Relaxed surfaces of Au2ScLuS2Se2 (Pmc21)

Miller indices refer to the conventional cell with roughly a = 4.0 Å, b = 7.2 Å, c = 12.8 Å. A slab's termination, or an adsorbate's site, needn't be the most stable one. Unless it was free, the lattice is the bulk crystal's, which may come from another functional.

A (001) slab (4 Au, 2 Lu, 4 S, 2 Sc and 4 Se atoms), relaxed in r2SCAN with the first 7 atoms held:
16
Lattice="3.9953 0 0 0 7.3031 0 0 0 26.6215" pbc="T T F"
Sc 0 5.487 11.531
Au 1.998 1.889 12.061
Se 1.998 6.868 12.688
S 0 4.376 13.933
Au 0 2.12 14.523
Lu 1.998 5.692 15.232
S 0 0.162 15.829
S 0 2.735 7.626
Au 0 4.944 8.418
Lu 1.998 1.694 8.951
S 0 7.059 9.431
Se 1.998 3.864 10.715
Se 1.998 3.684 17.231
Sc 0 1.779 17.733
Au 1.998 5.882 18.293
Se 1.998 0.824 19.211

A (110) slab (12 Au, 6 Lu, 12 S, 6 Sc and 12 Se atoms), relaxed in r2SCAN with the first 20 atoms held:
48
Lattice="8.3245 0 0 0 12.6264 0 0 0 25.9518" pbc="T T F"
S 4.348 2.54 11.146
Se 0.148 9.986 11.125
Se 0.507 3.673 11.322
S 4.631 8.854 11.301
Sc 6.083 10.869 12.095
Au 1.873 11.399 12.069
Au 6.349 7.548 12.241
Lu 2.118 8.257 12.203
S 7.058 0.645 12.628
Se 3.149 5.713 12.767
Se 3.913 12.026 13.185
S 0.004 6.958 13.324
Au 0.712 1.234 13.711
Lu 4.944 1.944 13.749
Sc 0.978 4.556 13.857
Au 5.188 5.086 13.883
Se 6.555 9.986 14.63
S 2.43 2.54 14.651
Se 6.914 3.673 14.827
S 2.714 8.854 14.806
Se 2.158 9.817 7.607
S 6.6 8.912 7.92
Sc 8.204 10.751 8.661
Lu 4.19 8.224 8.807
Au 3.702 11.241 8.804
Se 4.963 5.495 8.905
Au 8.223 7.592 8.936
S 0.612 0.609 9.048
Se 5.859 12.033 9.597
S 1.944 6.882 9.835
Au 2.57 1.323 10.113
Au 6.985 4.878 10.15
Lu 6.974 1.824 10.331
Sc 2.994 4.601 10.424
Sc 4.067 10.915 15.527
Lu 0.088 8.137 15.621
Au 4.492 7.636 15.839
Au 0.077 11.191 15.801
S 5.118 0.569 16.117
Se 1.203 5.719 16.355
S 6.449 6.922 16.904
Au 7.164 1.279 17.016
Se 2.098 11.808 17.046
Lu 2.872 1.911 17.144
Au 3.359 4.928 17.148
Sc 7.182 4.437 17.291
S 0.462 2.599 18.032
Se 4.904 3.504 18.345

A (111) slab (16 Au, 8 Lu, 16 S, 8 Sc and 16 Se atoms), relaxed in r2SCAN with the first 29 atoms held:
64
Lattice="8.3245 0 0 1.9175 13.1039 0 0 0 28.9526" pbc="T T F"
S 6.549 7.573 11.914
Se 2.065 8.711 12.048
Au 4.547 12.69 12.199
Lu 6.861 0.26 12.425
Se 5.067 4.154 12.487
Au 8.267 6.063 12.47
Lu 4.035 6.757 12.624
Sc 2.896 2.748 13.227
Sc 8.001 9.303 13.219
Au 3.791 9.82 13.335
Au 7.106 3.252 13.394
S 1.922 5.205 13.356
S 4.348 0.594 13.453
Se 0.507 1.638 13.926
S 8.975 11.474 14.375
Se 5.83 10.126 14.578
S 4.631 6.635 15.292
Se 8.472 7.774 15.425
Au 2.63 11.753 15.576
Au 6.349 5.125 15.848
Lu 6.861 12.426 15.802
Se 3.149 3.217 15.864
Lu 2.118 5.819 16.001
Sc 0.978 1.811 16.605
Sc 6.083 8.365 16.596
S 8.329 4.268 16.733
Au 1.873 8.883 16.713
Au 5.188 2.314 16.771
S 4.348 12.76 16.831
S 2.447 0.603 7.695
Se 6.717 5.085 8.515
S 8.466 8.507 8.595
Se 4.055 9.572 8.579
Au 4.331 1.032 8.95
Au 1.798 7.024 9.272
Lu 6.018 7.688 9.339
Lu 0.798 1.297 9.39
Au 8.687 4.39 9.757
Sc 1.725 9.976 9.813
Sc 4.914 3.726 9.882
S 6.381 1.56 10.024
S 3.851 6.139 9.992
Au 5.702 10.65 9.993
Se 2.28 3.113 10.641
S 2.569 12.338 10.988
Se 7.811 11.061 11.13
Se 6.93 0.694 17.183
S 6.995 10.535 17.745
Se 3.912 9.144 18.037
S 2.705 5.346 18.593
Au 9.022 10.861 18.873
Se 6.681 7.057 19.052
Lu 4.836 11.637 19.125
Se 1.176 2.231 19.333
Au 4.569 4.069 19.289
Lu 8.365 4.782 19.267
Sc 3.973 7.109 19.712
Sc 7.217 0.715 19.797
Au 3.342 1.316 19.94
S 2.382 11.879 20.125
S 6.504 3.208 20.218
Au 8.837 7.558 20.195
Se 6.85 12.767 20.725
Se 2.484 7.792 21.578

A (100) slab (12 Au, 6 Lu, 12 S, 6 Sc and 12 Se atoms), relaxed in r2SCAN with the first 16 atoms held:
48
Lattice="7.3031 0 0 0 12.6264 0 0 0 25.2281" pbc="T T F"
S 2.927 0.645 11.615
Au 5.183 1.234 11.615
S 7.141 2.54 11.615
Sc 5.487 4.556 11.615
S 4.376 6.958 11.615
Au 2.12 7.548 11.615
S 0.162 8.854 11.615
Sc 1.817 10.869 11.615
Lu 1.611 1.944 13.613
Se 3.856 3.673 13.613
Au 1.889 5.086 13.613
Se 6.868 5.713 13.613
Lu 5.692 8.257 13.613
Se 3.447 9.986 13.613
Au 5.414 11.399 13.613
Se 0.435 12.026 13.613
S 2.838 0.521 7.518
S 4.465 6.834 7.518
S 6.952 2.669 7.609
S 0.351 8.982 7.609
Au 4.978 1.422 7.662
Au 2.325 7.736 7.662
Sc 5.384 4.548 7.935
Sc 1.919 10.861 7.935
Lu 1.522 1.911 9.427
Lu 5.782 8.225 9.427
Se 6.919 5.733 9.646
Se 0.384 12.046 9.646
Se 3.792 3.599 9.73
Au 1.941 5.138 9.665
Se 3.511 9.912 9.73
Au 5.362 11.451 9.665
S 2.992 0.596 15.525
S 4.311 6.909 15.525
Au 5.238 1.19 15.616
S 7.112 2.58 15.573
Au 2.065 7.504 15.616
S 0.191 8.894 15.573
Sc 5.404 4.578 15.798
Sc 1.899 10.891 15.798
Lu 1.597 1.864 17.283
Lu 5.706 8.178 17.283
Se 3.606 3.645 17.639
Au 1.541 4.929 17.564
Se 3.697 9.959 17.639
Au 5.762 11.242 17.564
Se 6.583 5.711 17.975
Se 0.72 12.025 17.975
